Relaxed surfaces of Ti3Nb13 (Pm-3m)

Miller indices refer to the conventional cell with roughly a = 6.6 Å. A slab's termination, or an adsorbate's site, needn't be the most stable one. Unless it was free, the lattice is the bulk crystal's, which may come from another functional.

A (110) slab (39 Nb and 9 Ti atoms, net moment 9 μB), relaxed in r2SCAN with the first 16 atoms held:
48
Lattice="6.5932 0 0 0 9.3242 0 0 0 26.4503" pbc="T T F"
Nb 1.638 0 12.082
Nb 4.956 0 12.082
Nb 0 2.331 12.067
Ti 3.297 2.331 12.067
Nb 1.638 4.662 12.052
Nb 4.956 4.662 12.052
Nb 0 6.993 12.067
Ti 3.297 6.993 12.067
Nb 0 0 14.398
Nb 3.297 0 14.398
Nb 1.638 2.316 14.398
Nb 4.956 2.316 14.398
Ti 0 4.662 14.398
Nb 3.297 4.662 14.398
Nb 1.638 7.008 14.398
Nb 4.956 7.008 14.398
Nb 1.638 0 7.53
Nb 4.956 0 7.53
Ti 3.297 2.315 7.474
Ti 3.297 7.009 7.474
Nb 0 2.236 7.55
Nb 1.577 4.662 7.579
Nb 5.016 4.662 7.579
Nb 0 7.088 7.55
Nb 3.297 0 9.749
Nb 1.634 2.326 9.727
Nb 4.959 2.326 9.727
Nb 3.297 4.662 9.72
Nb 1.634 6.998 9.727
Nb 4.959 6.998 9.727
Ti 0 0 9.751
Nb 0 4.662 9.76
Nb 1.654 0 16.732
Nb 4.939 0 16.732
Nb 0 2.344 16.732
Nb 1.655 4.662 16.714
Nb 4.938 4.662 16.714
Nb 0 6.98 16.732
Ti 3.297 2.328 16.758
Ti 3.297 6.996 16.758
Nb 3.297 0 18.855
Nb 1.625 2.397 18.945
Nb 4.968 2.397 18.945
Nb 3.297 4.662 18.895
Nb 1.625 6.927 18.945
Nb 4.968 6.927 18.945
Ti 0 0 18.989
Nb 0 4.662 18.997

A (100) slab (26 Nb and 6 Ti atoms, net moment 3.9 μB), relaxed in r2SCAN with the first 16 atoms held:
32
Lattice="6.5932 0 0 0 6.5932 0 0 0 26.3074" pbc="T T F"
Nb 1.638 1.638 10.665
Nb 4.956 1.638 10.665
Nb 1.638 4.956 10.665
Nb 4.956 4.956 10.665
Nb 0 0 12.324
Ti 3.297 0 12.324
Ti 0 3.297 12.324
Nb 3.297 3.297 12.324
Nb 1.638 1.638 13.983
Nb 4.956 1.638 13.983
Nb 1.638 4.956 13.983
Nb 4.956 4.956 13.983
Nb 0 0 15.621
Nb 3.297 0 15.621
Nb 0 3.297 15.621
Ti 3.297 3.297 15.621
Nb 1.643 1.643 7.589
Nb 4.95 1.643 7.589
Nb 1.643 4.95 7.589
Nb 4.95 4.95 7.589
Nb 0 0 9.009
Nb 3.297 0 9.038
Nb 0 3.297 9.038
Ti 3.297 3.297 9.049
Nb 1.642 1.642 17.268
Nb 4.951 1.642 17.268
Nb 1.642 4.951 17.268
Nb 4.951 4.951 17.268
Nb 0 0 18.732
Ti 3.297 0 18.744
Ti 0 3.297 18.744
Nb 3.297 3.297 18.682

A (210) slab (52 Nb and 12 Ti atoms, net moment 7.5 μB), relaxed in r2SCAN with the first 20 atoms held:
64
Lattice="6.5932 0 0 0 14.7428 0 0 0 26.5552" pbc="T T F"
Nb 1.638 3.7 11.803
Nb 4.956 3.7 11.803
Nb 1.638 11.062 11.784
Nb 4.956 11.062 11.784
Nb 0 5.897 12.536
Nb 3.297 5.897 12.536
Nb 0 13.269 12.536
Ti 3.297 13.269 12.536
Nb 1.638 0.732 13.287
Nb 4.956 0.732 13.287
Nb 1.638 8.094 13.268
Nb 4.956 8.094 13.268
Nb 0 2.949 14.01
Ti 3.297 2.949 14.01
Ti 0 10.32 14.01
Nb 3.297 10.32 14.01
Nb 1.638 5.165 14.733
Nb 4.956 5.165 14.733
Nb 1.638 12.546 14.752
Nb 4.956 12.546 14.752
Nb 1.628 12.581 7.705
Nb 4.965 12.581 7.705
Ti 3.297 0.026 8.237
Nb 0 0.042 8.29
Ti 0 7.294 8.299
Nb 3.297 7.399 8.419
Nb 1.624 9.541 8.849
Nb 4.969 9.541 8.849
Nb 1.647 2.196 8.941
Nb 4.946 2.196 8.941
Nb 0 4.261 9.614
Ti 3.297 4.39 9.582
Nb 0 11.794 9.601
Nb 3.297 11.801 9.61
Nb 1.645 6.644 10.318
Nb 4.949 6.644 10.318
Nb 1.642 14.046 10.336
Nb 4.951 14.046 10.336
Nb 0 8.839 11.014
Ti 3.297 8.85 10.995
Ti 0 1.528 11.072
Nb 3.297 1.524 11.09
Nb 0 7.345 15.462
Ti 3.297 7.326 15.476
Nb 0 14.739 15.523
Nb 3.297 -0.001 15.559
Nb 1.636 2.206 16.241
Nb 4.957 2.206 16.241
Nb 1.659 9.561 16.182
Nb 4.935 9.561 16.182
Nb 3.297 4.573 16.889
Nb 0 11.769 16.916
Ti 3.297 11.791 16.949
Ti 0 4.486 16.975
Nb 1.64 6.703 17.622
Nb 4.953 6.703 17.622
Nb 1.63 14.076 17.687
Nb 4.963 14.076 17.687
Nb 0 1.536 18.188
Ti 3.297 1.561 18.233
Nb 0 8.848 18.345
Nb 3.297 8.872 18.264
Nb 1.606 10.974 18.867
Nb 4.987 10.974 18.867

A (211) slab (52 Nb and 12 Ti atoms, net moment 1.2 μB), relaxed in r2SCAN:
64
Lattice="9.3242 0 0 0 11.4197 0 0 0 25.5641" pbc="T T F"
Ti 7.087 0.02 7.682
Nb 7.159 2.89 7.731
Nb 7.044 5.803 7.742
Nb 7.071 8.585 7.696
Nb 9.315 0.976 8.781
Ti 4.755 3.812 8.794
Nb 9.311 3.794 8.781
Nb 9.287 6.613 8.806
Nb 4.73 6.664 8.822
Nb 4.792 9.443 8.821
Nb 4.742 0.906 8.879
Nb 9.253 9.477 8.875
Nb 2.268 1.807 10.08
Nb 2.272 4.681 10.081
Ti 2.294 7.52 10.104
Nb 2.308 10.407 10.075
Nb 7.011 1.917 10.193
Nb 6.98 4.797 10.173
Ti 7.003 7.625 10.196
Nb 6.981 10.452 10.188
Nb 4.575 2.83 11.372
Nb 4.608 5.693 11.408
Nb 4.621 8.544 11.408
Nb 4.62 11.39 11.406
Ti 9.31 11.386 11.447
Nb 0.001 2.807 11.477
Nb 9.299 5.651 11.478
Nb 9.312 8.522 11.513
Nb 2.297 0.927 12.736
Nb 2.29 9.507 12.747
Nb 6.943 1 12.81
Ti 2.282 3.755 12.789
Ti 6.944 3.858 12.775
Nb 2.281 6.613 12.754
Nb 6.959 6.686 12.828
Nb 6.952 9.526 12.817
Nb 4.637 1.962 14.086
Nb 4.663 4.806 14.087
Ti 4.648 7.647 14.117
Nb 4.65 10.511 14.052
Nb 9.27 1.921 14.156
Nb 9.237 4.783 14.192
Nb 9.282 7.643 14.158
Nb 9.284 10.489 14.156
Nb 2.318 2.816 15.391
Nb 2.349 5.696 15.371
Nb 2.319 8.581 15.376
Ti 2.341 11.408 15.368
Ti 6.956 0.093 15.46
Nb 6.934 2.932 15.483
Nb 6.93 5.806 15.484
Nb 6.97 8.626 15.49
Nb 0.068 0.949 16.742
Nb 0.08 6.707 16.685
Nb 0.13 9.59 16.743
Nb 4.591 9.556 16.689
Nb 4.625 1 16.758
Ti 0.093 3.801 16.77
Nb 4.649 3.819 16.783
Nb 4.653 6.637 16.783
Nb 2.382 1.81 17.822
Nb 2.497 4.723 17.833
Ti 2.425 7.593 17.882
Nb 2.409 10.447 17.868

A (321) slab (78 Nb and 18 Ti atoms, net moment 13.5 μB), relaxed in r2SCAN with the first 32 atoms held:
96
Lattice="11.4197 0 0 3.8066 14.2429 0 0 0 24.5001" pbc="T T F"
Nb 1.903 1.017 10.926
Nb 4.752 1.004 10.914
Ti 7.613 1.017 10.926
Nb 10.474 1.031 10.937
Nb 3.807 8.139 10.926
Nb 6.643 8.139 10.926
Nb 9.516 8.139 10.926
Nb 12.39 8.139 10.926
Nb 1.903 5.595 11.807
Nb 4.752 5.612 11.801
Ti 7.613 5.595 11.807
Nb 10.474 5.579 11.812
Ti 3.807 12.717 11.807
Nb 6.668 12.72 11.79
Nb 9.516 12.717 11.807
Nb 12.365 12.714 11.824
Nb 2.836 3.052 12.688
Nb 5.71 3.052 12.688
Nb 8.583 3.052 12.688
Nb 11.42 3.052 12.688
Nb 4.752 10.16 12.676
Ti 7.613 10.174 12.688
Nb 10.474 10.187 12.699
Nb 13.323 10.174 12.688
Nb 0.945 0.525 13.563
Ti 3.807 0.509 13.569
Nb 6.668 0.492 13.574
Nb 9.516 0.509 13.569
Nb 2.861 7.633 13.552
Nb 5.71 7.63 13.569
Nb 8.559 7.627 13.586
Ti 11.42 7.63 13.569
Nb 4.832 4.009 7.609
Nb 7.606 4.041 7.593
Ti 3.78 11.209 7.621
Nb 1.981 3.949 7.697
Nb 10.305 4.064 7.7
Nb 9.564 11.078 7.695
Nb 12.32 11.177 7.651
Nb 6.624 11.27 7.728
Nb 2.867 1.604 8.315
Nb 8.544 1.623 8.286
Ti 11.386 1.617 8.295
Ti 7.592 8.727 8.315
Nb 10.459 8.683 8.332
Nb 5.737 1.616 8.376
Nb 4.729 8.699 8.431
Nb 13.27 8.76 8.387
Nb 8.584 6.136 9.144
Nb 4.811 13.3 9.146
Nb 10.457 13.261 9.133
Nb 2.887 6.111 9.155
Nb 5.723 6.105 9.201
Ti 11.418 6.106 9.178
Nb 7.625 13.286 9.153
Nb 13.292 13.285 9.203
Ti 3.828 3.571 10.074
Nb 6.661 3.584 10.122
Nb 9.475 3.57 10.132
Nb 12.37 3.561 10.075
Nb 5.701 10.723 10.122
Nb 8.574 10.69 10.075
Ti 11.407 10.693 10.1
Nb 14.247 10.709 10.08
Ti 3.813 5.095 14.395
Nb 6.637 5.084 14.409
Nb 9.503 5.108 14.394
Nb 12.382 5.058 14.41
Nb 5.739 12.185 14.352
Nb 8.58 12.173 14.417
Nb 11.423 12.193 14.388
Nb 14.288 12.202 14.42
Nb 1.938 2.511 15.309
Nb 4.735 2.515 15.33
Ti 7.593 2.536 15.333
Nb 10.46 2.527 15.281
Ti 3.783 9.616 15.311
Nb 9.574 9.597 15.304
Nb 6.649 9.581 15.384
Nb 12.362 9.645 15.352
Nb 1.922 7.029 16.107
Nb 12.379 14.146 16.134
Nb 6.667 14.155 16.126
Nb 9.468 14.173 16.09
Nb 4.79 7.08 16.189
Nb 7.623 7.092 16.213
Nb 10.436 7.089 16.177
Ti 3.855 14.144 16.168
Nb 4.899 11.511 16.741
Nb 2.881 4.655 16.848
Nb 5.634 4.658 16.799
Nb 8.533 4.751 16.825
Nb 10.546 11.755 16.807
Nb 13.398 11.81 16.83
Ti 11.401 4.649 16.885
Ti 7.658 11.712 16.912
